Relaxed surfaces of CsCuHfSSe2 (Cmcm)

Miller indices refer to the conventional cell with roughly a = 3.9 Å, b = 15.8 Å, c = 9.8 Å. A slab's termination, or an adsorbate's site, needn't be the most stable one. Unless it was free, the lattice is the bulk crystal's, which may come from another functional.

A (130) slab (8 Cs, 8 Cu, 8 Hf, 8 S and 16 Se atoms), relaxed in r2SCAN with the first 22 atoms held:
48
Lattice="9.8476 0 0 0 9.9551 0 0 0 28.2737" pbc="T T F"
Cs 8.683 7.466 11.91
Se 5.638 5.451 12.084
S 2.399 7.466 12.115
Se 5.638 9.482 12.084
Hf 3.031 0 12.575
Hf 3.031 4.978 12.575
S 3.664 2.489 13.036
Se 0.424 0.473 13.067
Se 0.424 4.504 13.067
Cs 7.228 2.489 13.24
Cu 1.484 2.489 13.837
Cu 2.307 7.466 14.436
Cs 6.411 7.466 15.034
Se 3.366 5.451 15.207
S 0.126 7.466 15.238
Se 3.366 9.482 15.207
Hf 0.759 0 15.698
Hf 0.759 4.978 15.698
Se 8 0.473 16.19
S 1.392 2.489 16.159
Se 8 4.504 16.19
Cs 4.956 2.489 16.363
Cs 1.045 7.466 8.461
Se 7.754 5.383 8.74
Se 7.754 9.549 8.74
Cu 6.755 7.466 8.752
S 4.554 7.466 8.989
S 5.74 2.489 9.612
Hf 5.381 5.01 9.608
Hf 5.381 9.922 9.608
Cs 9.565 2.489 9.77
Se 2.716 0.431 9.927
Se 2.716 4.547 9.927
Cu 3.677 2.489 10.739
Cu 4.552 7.466 11.292
Cu 9.087 2.489 16.982
Cu 0.114 7.466 17.535
Se 1.075 5.408 18.347
Se 1.075 9.524 18.347
Cs 4.073 7.466 18.504
Hf 8.258 0.033 18.666
Hf 8.258 4.945 18.666
S 7.898 7.466 18.661
S 9.084 2.489 19.285
Se 5.884 0.406 19.534
Cu 6.884 2.489 19.522
Se 5.884 4.572 19.534
Cs 2.746 2.489 19.813

A (010) slab (4 Cs, 4 Cu, 4 Hf, 4 S and 8 Se atoms), relaxed in r2SCAN:
24
Lattice="3.8622 0 0 0 9.9551 0 0 0 31.9122" pbc="T T F"
Cs 0 2.489 8.591
Se 0 5.484 10.141
Se 0 9.449 10.141
S 1.931 2.489 11.224
Cu 0 7.466 11.474
Hf 1.931 5.018 11.956
Hf 1.931 9.914 11.956
Cu 0 2.489 12.512
S 1.931 7.466 12.77
Se 0 0.459 13.784
Se 0 4.518 13.784
Cs 0 7.466 15.787
Cs 1.931 2.489 16.125
Se 1.931 5.437 18.128
Se 1.931 9.496 18.128
S 0 2.489 19.142
Cu 1.931 7.466 19.4
Hf 0 0.041 19.957
Hf 0 4.937 19.957
Cu 1.931 2.489 20.438
S 0 7.466 20.688
Se 1.931 0.506 21.771
Se 1.931 4.471 21.771
Cs 1.931 7.466 23.322

A (011) slab (6 Cs, 6 Cu, 6 Hf, 6 S and 12 Se atoms), relaxed in r2SCAN:
36
Lattice="3.8622 0 0 0 18.7819 0 0 0 29.5821" pbc="T T F"
Cu 0 5.202 8.589
S 1.931 6.227 8.885
Se 0 2.923 9.184
Se 1.931 11.944 9.961
Cs 0 8.63 10.272
Hf 1.931 4.245 10.49
Cs 0 18.604 10.697
Se 1.931 15.385 10.824
Hf 0 13.571 10.877
Se 0 5.469 11.988
S 1.931 2.194 12.299
Cu 1.931 11.811 12.383
Cu 0 3.267 12.977
S 0 12.926 13.199
Se 1.931 9.638 13.369
Se 0 18.474 14.181
Cs 1.931 15.551 14.723
Hf 1.931 1.476 14.791
Hf 0 10.867 14.791
Cs 1.931 6.183 14.859
Se 0 3.26 15.401
Se 1.931 12.096 16.213
S 0 8.808 16.383
Cu 0 18.467 16.605
Cu 1.931 9.923 17.199
S 1.931 0.759 17.283
Se 0 16.265 17.594
Hf 0 8.163 18.705
Se 1.931 6.349 18.758
Cs 0 3.13 18.885
Hf 1.931 17.489 19.093
Cs 0 13.104 19.31
Se 1.931 9.79 19.621
Se 0 0.029 20.398
S 1.931 15.507 20.697
Cu 0 16.532 20.993

A (001) slab (8 Cs, 8 Cu, 8 Hf, 8 S and 16 Se atoms), relaxed in r2SCAN:
48
Lattice="3.8622 0 0 0 15.9266 0 0 0 36.2903" pbc="T T F"
S 1.931 7.037 7.997
Cs 0 4.239 8.176
Cu 0 8.08 8.283
Se 1.931 1.717 9.874
Se 0 9.711 9.998
Hf 1.931 7.917 10.363
Hf 0 0.188 10.915
Se 1.931 14.261 10.947
Se 0 6.126 11.098
Cs 0 11.756 12.947
Cs 1.931 3.84 13.049
S 1.931 8.755 13.046
Cu 0 7.449 13.106
Cu 1.931 15.441 13.073
S 0 0.862 13.199
Se 0 6.161 15.141
Se 1.931 14.165 15.111
Hf 1.931 8.014 15.389
Hf 0 15.907 15.877
Se 1.931 1.831 16.133
Se 0 9.778 16.076
S 1.931 7.187 18.09
Cu 0 8.502 18.129
Cs 1.931 12.146 18.095
Cu 1.931 0.539 18.162
Cs 0 4.183 18.196
S 0 15.15 18.2
Se 1.931 1.815 20.215
Se 0 9.794 20.157
Hf 1.931 7.943 20.413
Hf 0 0.05 20.901
Se 1.931 14.124 21.149
Se 0 6.202 21.179
S 1.931 8.826 23.091
S 0 0.792 23.244
Cu 0 7.477 23.217
Cs 0 11.803 23.242
Cu 1.931 15.413 23.185
Cs 1.931 3.793 23.344
Se 1.931 14.089 25.192
Se 0 6.298 25.343
Hf 1.931 8.152 25.375
Hf 0 15.881 25.927
Se 1.931 1.748 26.292
Se 0 9.68 26.416
Cu 1.931 0.117 28.007
Cs 1.931 12.202 28.114
S 0 15 28.293

A (010) slab (8 Cs, 8 Cu, 8 Hf, 8 S and 16 Se atoms), relaxed in r2SCAN:
48
Lattice="7.7243 0 0 0 9.9551 0 0 0 32.7009" pbc="T T F"
Cs 0.069 7.466 8.561
Cs 5.679 2.489 8.953
Se 1.95 5.402 10.539
Se 5.783 5.472 10.545
Se 1.95 9.531 10.539
Se 5.783 9.46 10.545
S 0.01 2.489 11.596
S 3.836 2.489 11.644
Cu 1.963 7.466 11.8
Cu 5.775 7.466 11.889
Hf 0.011 0.005 12.36
Hf 0.011 4.973 12.36
Hf 3.851 4.979 12.382
Hf 3.851 9.954 12.382
Cu 1.901 2.489 12.926
Cu 5.804 2.489 12.888
S 0.02 7.466 13.122
S 3.847 7.466 13.154
Se 1.926 0.459 14.201
Se 5.801 0.463 14.186
Se 1.926 4.519 14.201
Se 5.801 4.515 14.186
Cs 5.802 7.466 16.141
Cs 1.922 7.466 16.169
Cs 3.871 2.489 16.532
Cs 7.716 2.489 16.56
Se 3.867 5.436 18.5
Se 7.717 5.44 18.515
Se 3.867 9.496 18.5
Se 7.717 9.492 18.515
S 1.946 2.489 19.547
S 5.773 2.489 19.579
Cu 3.892 7.466 19.775
Cu 7.714 7.466 19.813
Hf 1.943 0.001 20.319
Hf 1.943 4.976 20.319
Hf 5.782 4.982 20.341
Hf 5.782 9.95 20.341
Cu 0.018 2.489 20.812
Cu 3.83 2.489 20.901
S 1.958 7.466 21.057
S 5.784 7.466 21.105
Se 3.844 0.425 22.162
Se 0.011 0.495 22.156
Se 0.011 4.483 22.156
Se 3.844 4.553 22.162
Cs 0.115 7.466 23.748
Cs 5.724 2.489 24.14
